Relaxed structures: amorphous Al75Sc15Hf10 oxide

A learned potential made each cell by melting and quenching, and DFT then relaxed it at 0 K.

A cell of the glass, with its volume free (Al30Hf4O62Sc6), relaxed in r2SCAN+rVV10:
102
Lattice="10.5035 0 0 0 10.5035 0 0 0 10.5035" pbc="T T T"
Hf 8.892 8.537 0.018
Al 5.561 2.071 0.423
O 5.019 8.469 0.36
O 7.251 2.475 0.502
Al 1.989 3.54 0.539
O 3.558 4.406 0.488
O 0.265 7.88 0.461
O 10.03 0.109 0.809
Al 3.413 9.004 0.87
O 7.624 9.665 1.097
Al 5.818 9.796 1.424
O 1.746 0.43 1.556
Sc 8.369 1.178 1.642
O 9.275 4.955 1.595
O 2.656 7.617 1.654
O 6.31 5.145 1.774
O 4.733 2.658 1.946
Al 4.713 4.496 1.865
O 8.519 7.515 1.88
Al 0.883 7.567 2.052
O 4.085 10.151 2.069
O 1.74 3.195 2.213
Al 0.271 0.024 2.529
O 6.519 0.813 2.495
Sc 2.687 1.504 2.801
Hf 7.805 5.857 2.794
Al 7.91 8.93 2.846
O 9.219 2.466 2.886
O 1.195 6.069 2.929
O 6.154 8.767 2.964
Sc 0.212 4.269 3.065
Al 2.942 6.514 3.067
O 0.537 8.877 3.134
O 4.002 5.146 3.31
O 9.066 10.279 3.297
Al 5.597 1.928 3.395
O 1 1.022 3.92
Sc 4.55 9.409 4.026
O 3.366 7.804 4.149
O 4.249 1.141 4.222
O 8.944 4.715 4.234
Al 8.314 3.025 4.274
O 6.545 3.094 4.256
O 8.483 8.056 4.338
O 6.563 6.072 4.586
Al 9.932 9.103 4.66
O 0.938 4.23 5.096
Hf 5.074 4.783 5.378
Al 0.244 1.425 5.484
O 3.595 3.237 5.583
O 0.506 8.039 5.558
O 9.358 2.629 5.686
O 5.714 9.043 5.681
O 3.224 9.954 5.801
Al 3.393 1.35 5.856
Hf 7.144 7.651 5.858
Sc 2.456 7.959 5.886
Al 9.912 4.379 6.003
O 9.979 10.431 5.997
O 3.801 6.031 6.172
O 1.715 1.875 6.413
Al 2.068 3.721 6.431
O 9.146 5.816 6.707
O 5.841 3.852 6.92
Al 10.28 7.271 6.989
O 8.758 8.369 6.953
Al 4.609 9.622 7.031
O 4.625 1.037 7.131
O 1.376 6.334 7.127
O 6.689 6.602 7.442
O 0.42 3.819 7.612
O 3.67 8.166 7.641
Al 5.574 2.38 7.738
Al 9.713 9.874 7.734
Al 3.293 6.391 7.885
O 2.773 4.383 8.108
O 5.906 9.408 8.223
O 7.115 1.711 8.332
Al 8.149 6.054 8.341
O 0.244 8.517 8.337
O 0.261 0.65 8.623
Al 1.059 5.356 8.684
Al 0.424 2.404 8.759
O 4.687 5.927 8.946
Al 6.821 0.084 9.061
O 9.877 6.047 9.089
Sc 5.705 7.596 9.149
O 8.461 9.985 9.077
Al 4.107 4.375 9.303
O 7.856 4.61 9.325
O 4.997 2.873 9.402
Al 7.867 2.897 9.432
O 2.223 6.611 9.369
Al 1.379 8.076 9.58
O 7.652 7.303 9.657
O 9.566 2.854 9.799
O 1.759 2.131 9.977
O 2.269 9.513 10.073
Al 1.116 0.434 10.342
O 0.844 4.576 10.318
Al 9.531 4.715 10.347
O 5.696 0.426 10.424

A cell of the glass, with its volume free (Al30Hf4O62Sc6), relaxed in r2SCAN+rVV10:
102
Lattice="10.4025 0 0 0 10.4025 0 0 0 10.4025" pbc="T T T"
O 1.331 2.275 0.404
O 6.789 4.55 0.413
Al 0.653 5.906 0.591
O 4.031 8.325 0.581
Sc 8.786 8.993 0.568
O 9.257 3.329 0.664
Al 8.065 1.987 0.772
Al 4.345 6.5 0.81
O 6.716 8.582 0.754
O 3.233 5.153 0.964
Al 8.24 5.134 1.117
O 0.965 7.513 1.136
O 8.837 0.484 1.218
Al 5.141 9.796 1.175
Al 5.168 2.622 1.565
O 1.709 9.829 1.631
O 4.395 0.977 1.72
Al 0.357 3.084 1.687
O 8.232 6.892 1.829
O 0.842 4.795 1.939
O 6.844 2.298 2.017
O 5.218 6.707 2.321
Al 6.681 7.767 2.402
Sc 2.54 0.956 2.494
Al 2.607 4.496 2.558
Al 0.854 8.593 2.581
O 9.553 9.008 2.556
O 5.659 9.283 2.837
O 9.762 2.276 2.917
O 1.851 2.821 2.89
O 4.35 3.634 2.86
O 8.327 4.682 2.932
Al 9.441 0.359 3.002
O 2.817 5.998 3.528
Al 8.614 6.306 3.56
Sc 7.909 2.823 3.717
O 0.643 0.421 3.861
Al 4.36 6.723 3.864
O 7.216 7.288 4.046
O 3.235 0.023 4.143
O 8.165 0.732 4.153
O 1.513 8.225 4.158
Al 4.842 9.786 4.307
Al 4.863 3.935 4.533
Hf 0.563 2.682 4.685
Al 1.473 6.31 4.713
O 10.022 6.44 4.666
O 1.322 4.446 4.909
O 5.245 5.596 4.85
O 4.461 8.14 5.018
Al 1.732 10.017 5.026
O 6.355 3.132 5.05
O 5.697 0.506 5.293
O 9.139 3.12 5.429
Al 7.529 0.284 5.717
O 3.952 3.025 5.708
O 1.648 1.469 5.883
Hf 6.444 7.073 5.968
O 7.196 8.946 6.038
O 7.947 5.72 6.108
Al 5.403 1.956 6.273
O 2.193 6.639 6.331
Al 9.606 6.234 6.407
Sc 7.648 3.755 6.634
O 2.011 9.255 6.623
Al 3.431 7.982 6.706
O 8.922 0.045 6.929
Al 2.778 2.369 6.888
O 7.073 1.648 7.025
O 4.766 6.782 7.11
O 9.798 7.838 7.191
O 0.138 5.169 7.441
Al 8.325 8.827 7.475
O 4.214 1.504 7.553
O 5.833 4.08 7.845
Al 0.823 8.682 7.825
O 4.384 9.054 7.901
Al 1.773 5.809 7.95
O 7.18 7.451 7.961
O 3.215 4.745 8.14
Al 4.796 5.43 8.174
O 1.749 2.591 8.331
Al 8.229 0.983 8.381
O 8.202 3.976 8.482
Al 4.146 0.226 8.702
O 1.868 7.491 8.693
O 9.786 1.775 8.894
Hf 10.024 3.861 9.085
O 7.91 9.611 9.068
Hf 5.875 8.317 9.199
Al 1.026 1.134 9.333
O 0.387 9.676 9.258
Al 6.489 3.522 9.44
O 2.622 0.278 9.497
O 1.329 5.006 9.633
O 5.118 6.412 9.639
O 7.241 1.889 9.65
Sc 2.871 3.598 9.84
O 5.376 10.264 9.87
O 4.775 3.03 10.267
O 9.459 5.663 10.307
Sc 2.117 8.845 10.338

A cell of the glass, with its volume free (Al30Hf4O62Sc6), relaxed in r2SCAN+rVV10:
102
Lattice="10.361 0 0 0 10.361 0 0 0 10.361" pbc="T T T"
O 9.527 0.36 0.012
O 4.481 4.208 0.07
Al 2.198 8.042 0.056
Hf 7.603 9.873 0.204
O 8.577 2.771 0.431
O 1.122 2.374 0.483
Al 7.603 6.614 0.547
O 3.525 9.329 0.499
O 3.548 6.769 0.588
O 1.126 5.238 0.776
O 3.806 1.763 0.955
Sc 2.441 3.758 1.035
Al 9.912 1.77 1.145
O 8.362 8.119 1.15
O 8.707 5.425 1.182
Al 10.263 6.415 1.201
O 6.067 6.279 1.306
Al 5.395 4.645 1.527
O 0.974 8.004 1.471
Al 8.305 3.856 1.896
Al 4.653 0.63 2.041
Hf 4.631 7.598 2.031
O 5.695 9.392 2.041
O 8.135 0.2 2.08
O 0.685 0.496 2.068
O 6.583 3.621 2.232
Hf 9.683 9.246 2.429
O 3.96 4.83 2.459
O 9.556 2.799 2.653
O 2.133 3.057 2.979
O 10.058 6.766 2.986
Al 1.883 1.323 3.127
O 5.914 1.242 3.246
O 2.997 7.516 3.293
O 3.437 0.535 3.36
Al 6.83 10.011 3.392
Al 1.267 7.528 3.525
Al 3.39 3.947 3.788
O 8.062 4.875 3.944
O 5.311 6.812 3.925
O 0.644 9.112 4.08
O 8.302 9.178 4.055
Al 9.976 2.73 4.361
Al 9.574 5.828 4.446
Sc 6.755 3.088 4.515
O 0.888 1.467 4.596
Al 4.82 0.96 4.746
O 4.404 2.885 4.72
O 5.493 9.604 4.726
Al 3.727 6.782 4.762
O 0.122 4.325 4.859
O 3.073 5.118 5.05
Sc 6.843 6.174 5.078
O 1.028 6.647 5.084
O 8.517 2.241 5.162
O 8.636 6.973 5.428
Al 0.788 10.288 5.392
O 6.258 1.577 5.843
Al 8.745 8.729 5.822
Al 1.435 4.954 5.86
O 6.334 4.523 6.037
O 3.579 1.016 6.08
O 9.605 0.024 6.188
O 3.406 7.645 6.188
Al 3.605 2.757 6.347
Al 7.915 1.057 6.409
Al 5.756 9.013 6.351
O 1.955 3.326 6.603
O 7.382 9.664 6.567
O 6.269 7.371 6.727
O 1.666 9.687 6.787
Sc 1.641 7.529 7.059
O 9.919 8.175 7.257
O 0.909 5.647 7.378
Al 3.183 10.348 7.394
O 4.508 3.179 7.749
Al 5.818 4.348 7.69
O 4.656 9.359 7.725
O 8.602 1.493 8.038
Al 1.232 3.101 8.238
Hf 10.112 10.224 8.333
O 1.146 1.376 8.43
O 4.993 5.801 8.424
Al 6.055 7.199 8.465
Al 9.027 7.453 8.595
O 10.067 3.878 8.737
O 6.841 3.519 8.841
O 3.627 0.796 8.931
Al 8.526 2.986 9.044
O 2.294 6.874 8.985
O 8.462 9.069 8.96
O 7.588 6.52 9.09
O 2.312 4.246 9.174
Al 0.832 5.417 9.198
O 1.326 9.321 9.422
Al 3.58 5.614 9.495
Al 4.764 9.745 9.526
Sc 4.987 2.372 9.581
O 10.103 6.744 9.738
O 5.941 8.404 9.778
O 5.972 0.636 10.096
Sc 2.075 0.687 10.293

A cell of the glass, with its volume free (Al30Hf4O62Sc6), relaxed in r2SCAN+rVV10:
102
Lattice="10.4899 0 0 0 10.4899 0 0 0 10.4899" pbc="T T T"
Sc 5.943 6.684 0.051
O 4.468 5.296 0.33
Al 0.018 0.718 0.354
O 5.771 2.849 0.396
O 1.678 0.224 0.728
O 2.707 2.862 0.677
O 10.406 2.337 0.869
Sc 8.676 3.254 0.942
Al 10.334 5.935 0.856
O 6.67 10.414 0.932
O 7.116 5.003 1.033
O 7.742 7.871 1.02
Al 2.028 9 1.09
Al 4.949 9.72 1.082
O 1.309 5.094 1.246
Al 5.493 4.311 1.399
O 9.506 10.224 1.368
Al 6.226 1.535 1.469
Al 7.942 9.504 1.736
O 3.567 8.771 1.863
O 4.678 1.026 2.123
Sc 1.167 3.077 2.236
Al 7.593 6.32 2.206
O 5.81 6.739 2.213
O 9.396 6.221 2.316
O 7.447 2.286 2.44
O 1.009 8.477 2.458
O 9.6 3.664 2.826
O 5.592 9.31 2.955
O 5.066 4.149 3.116
O 2.874 6.29 3.27
Hf 4.495 7.638 3.384
O 8.308 9.254 3.415
Sc 10.322 10.317 3.379
O 1.152 1.379 3.452
Al 4.813 0.268 3.669
O 7.538 5.357 3.732
O 2.367 3.555 3.935
Al 3.562 4.783 3.915
Al 9.328 5.125 3.855
Al 8.314 2.65 3.952
Hf 1.356 7.43 4.146
O 9.162 1.205 4.498
O 3.319 0.406 4.584
Al 6.198 4.611 4.648
Al 7.071 9.279 4.629
O 6.169 0.324 4.808
Al 2.358 1.981 4.814
O 10.154 6.375 4.825
O 3.087 8.296 4.909
O 0.386 9.074 4.948
O 5.91 7.924 4.958
O 4.65 5.555 5.128
O 6.855 3.017 5.233
O 9.239 3.778 5.194
Al 9.923 1.878 5.944
Al 3.113 9.747 5.931
O 3.8 2.449 5.995
O 1.725 5.98 6.123
O 8.091 8.917 6.135
O 1.203 1.85 6.221
O 6.922 5.362 6.253
Sc 5.684 1.447 6.403
Al 9.865 9.084 6.378
Al 0.021 6.136 6.564
Hf 5.641 6.821 6.57
Al 8.125 3.978 6.687
O 9.952 0.241 6.925
O 4.479 10.185 6.991
O 8.994 2.496 7.306
O 9.352 5.205 7.437
O 10.459 7.756 7.446
O 2.055 9.697 7.365
O 7.169 0.66 7.604
Al 2.683 5.792 7.555
Al 1.142 0.725 7.745
Al 3.549 2.69 7.714
O 3.889 7.071 7.68
Al 7.309 9.424 7.669
O 5.976 8.349 7.851
O 5.178 2.294 8.225
O 3.257 4.306 8.229
Al 8.794 1.063 8.42
O 7.24 4.066 8.444
O 2.451 1.636 8.648
Hf 4.038 9.067 8.668
O 1.566 6.028 8.901
Al 8.471 5.199 8.954
Al 0.924 7.638 8.998
O 8.474 9.41 8.976
O 10.464 0.785 9.133
Al 6.512 2.687 9.25
O 7.607 6.692 9.213
O 2.213 8.502 9.834
O 8.013 1.921 9.872
Al 8.566 7.98 9.928
O 4.134 0.103 10.131
Sc 2.634 4.67 10.284
O 9.458 4.8 10.317
O 10.21 7.435 10.296
O 5.12 8.389 10.296
Al 2.866 1.306 10.38

A cell of the glass, with its volume free (Al30Hf4O62Sc6), relaxed in r2SCAN+rVV10:
102
Lattice="10.3493 0 0 0 10.3493 0 0 0 10.3493" pbc="T T T"
Al 2.287 2.581 0.3
O 2.474 6.099 0.393
O 0.578 1.51 0.606
Al 8.873 9.536 0.558
O 5.404 0.855 0.694
Al 5.374 4.109 0.796
Al 8.785 6.035 0.839
O 2.193 8.999 0.834
O 2.912 0.977 0.936
O 10.25 7.033 0.901
O 3.921 3.173 1.016
O 4.812 8.312 1.125
Al 9.934 3.118 1.202
O 1.272 3.76 1.25
O 7.357 6.863 1.393
Al 1.325 0.15 1.579
Al 2.034 5.21 1.85
Al 4.299 1.535 1.972
O 9.09 4.67 1.984
O 10.178 9.542 1.989
O 7.733 9.579 2.002
O 8.661 2.235 2.069
O 6.003 4.374 2.449
Al 0.118 7.845 2.556
Al 7.543 7.942 2.784
Al 4.658 8.586 2.842
Al 7.605 3.518 2.866
Al 8.007 0.759 3.042
O 1.025 6.167 3.028
O 4.541 0.005 3.086
O 1.639 0.946 3.178
O 3.035 4.709 3.181
O 9.027 7.159 3.344
O 6.685 2.028 3.358
O 4.23 2.441 3.643
Al 4.636 4.227 3.6
O 6.055 7.845 3.647
Al 9.82 5.269 3.713
O 1.232 8.457 3.811
O 3.735 7.462 3.876
O 0.354 3.7 4.029
Al 5.541 0.971 4.242
Sc 2.083 2.77 4.206
O 9.283 0.909 4.307
Al 2.116 7.005 4.267
O 8.182 4.325 4.386
O 6.98 10.206 4.388
Hf 0.753 10.201 4.736
Al 5.217 7.066 5.045
O 4.794 5.234 5.094
O 9.892 5.826 5.465
O 1.098 1.676 5.598
Sc 9.666 2.755 5.603
Al 8.165 0.06 5.658
O 6.893 6.663 5.748
Al 8.17 5.453 5.792
O 5.236 1.183 5.976
O 1.971 6.852 6.011
O 9.643 9.484 5.989
O 2.803 3.482 6.217
O 2.2 9.786 6.176
O 7.981 1.739 6.352
O 4.519 8.204 6.397
Al 4.23 4.439 6.594
Al 6.401 2.193 6.92
Al 0.299 6.703 6.866
Al 2.671 8.246 7.026
O 7.226 9.359 6.968
O 0.244 3.452 7.244
O 5.704 3.756 7.21
Al 7.303 7.596 7.194
O 8.22 4.473 7.261
Sc 1.924 1.215 7.405
O 8.992 7.235 7.363
Hf 5.206 9.951 7.384
Al 1.85 4.131 7.733
O 0.952 8.145 7.853
O 0.101 0.773 8.031
O 3.406 5.152 7.998
Sc 9.461 9.19 8.047
O 0.714 5.574 8.297
O 6.292 6.732 8.316
O 3.438 0.094 8.382
O 6.155 1.256 8.354
Al 9.594 4.448 8.472
Sc 6.754 4.828 8.71
O 2.216 2.784 8.909
O 3.194 7.76 8.867
O 5.548 9.205 9.169
Al 3.682 6.127 9.432
Al 9.883 1.453 9.507
O 8.495 5.426 9.604
O 9.6 3.18 9.743
O 8.098 8.484 9.677
Hf 1.254 7.757 9.872
O 0.027 9.382 9.866
Al 6.687 1.483 10.001
O 8.337 0.766 10.081
O 6.581 3.265 10.197
O 5.177 5.557 10.186
Sc 6.366 7.647 10.151
Hf 3.966 9.751 10.283

A cell of the glass, with its volume free (Al30Hf4O62Sc6), relaxed in r2SCAN+rVV10:
102
Lattice="10.3846 0 0 0 10.3846 0 0 0 10.3846" pbc="T T T"
O 5.836 8.279 0.028
Al 7.385 1.676 0.119
O 1.367 2.825 0.441
Al 2.965 2.037 0.58
O 7.861 6.387 0.59
O 7.147 3.33 0.675
Sc 9.905 6.661 0.697
O 8.638 9.146 1.01
Al 10.299 9.686 1.03
Al 10.173 2.26 1.056
O 4.683 6.403 1.172
O 3.577 8.753 1.171
Sc 5.241 4.245 1.292
O 1.173 5.661 1.429
O 0.835 8.316 1.525
Al 2.977 5.83 1.568
O 7.769 1.095 1.813
O 0.339 0.78 1.903
Al 5.168 8.065 1.869
O 3.158 1.166 2.134
O 5.667 10.07 2.057
Al 7.506 9.693 2.276
O 9.518 3.244 2.366
O 3.538 4.401 2.438
Al 2.359 8.6 2.377
O 6.831 7.92 2.517
Al 7.659 6.36 2.634
O 5.529 2.488 2.742
O 6.757 4.857 2.665
O 9.437 6.527 2.702
Hf 7.451 2.965 2.785
Al 4.731 0.962 2.927
O 2.517 6.952 3.088
Al 1.537 1.013 3.239
Al 0.74 6.468 3.312
O 1.738 2.736 3.52
O 4.571 8.215 3.59
O 2 9.742 3.668
Al 2.804 4.1 4.005
O 8.055 9.465 4.03
O 1.12 4.979 4.217
Hf 10.316 3.305 4.262
O 0.325 7.899 4.426
O 4.762 0.447 4.627
O 0.206 1.292 4.644
O 7.848 6.523 4.559
Al 8.945 7.95 4.606
O 8.196 2.985 4.673
Al 3.882 7.127 4.76
Sc 6.027 9.138 4.757
O 3.763 5.404 5.01
O 3.718 2.972 5.188
Al 1.488 9.077 5.269
Al 3.825 1.342 5.872
O 5.423 7.447 5.883
O 2.871 8.093 5.889
O 2.287 0.456 6.039
Al 4.626 4.247 6.013
O 6.368 4.501 6.154
O 10.156 3.664 6.306
O 8.324 8.161 6.32
Al 0.538 0.994 6.351
Hf 7.09 6.47 6.486
O 0.071 9.547 6.506
O 6.688 10.253 6.461
Hf 8.072 3.244 6.683
Al 8.408 9.91 6.725
O 9.017 1.31 6.948
O 0.441 6.71 6.857
Al 0.03 5.126 7.331
O 4.79 1.747 7.365
O 8.572 5.066 7.564
Al 3.475 8.276 7.576
O 4.09 4.209 7.692
Al 0.271 8.103 7.832
Al 5.766 0.365 7.859
O 0.863 1.34 8.048
O 4.572 9.491 8.195
O 1.907 8.799 8.262
O 6.979 2.969 8.4
O 1.365 4.772 8.446
O 3.894 6.834 8.522
O 6.772 6.906 8.468
O 8.482 9.831 8.498
Al 3.05 5.279 8.588
Al 9.632 0.816 8.746
Al 5.2 3.244 8.757
Al 1.763 0.062 8.89
O 9.754 7.581 9.259
O 6.287 0.642 9.575
Sc 7.823 4.798 9.664
O 5.669 4.902 9.671
Al 5.352 6.678 9.683
Sc 7.836 8.253 9.656
O 0.306 10.177 9.814
O 3.004 0.649 9.882
O 9.103 1.886 10.032
O 9.793 4.742 10.164
O 4.458 2.737 10.337
Al 1.168 4.518 10.291
O 2.934 5.02 10.305
Sc 4.655 9.938 10.336
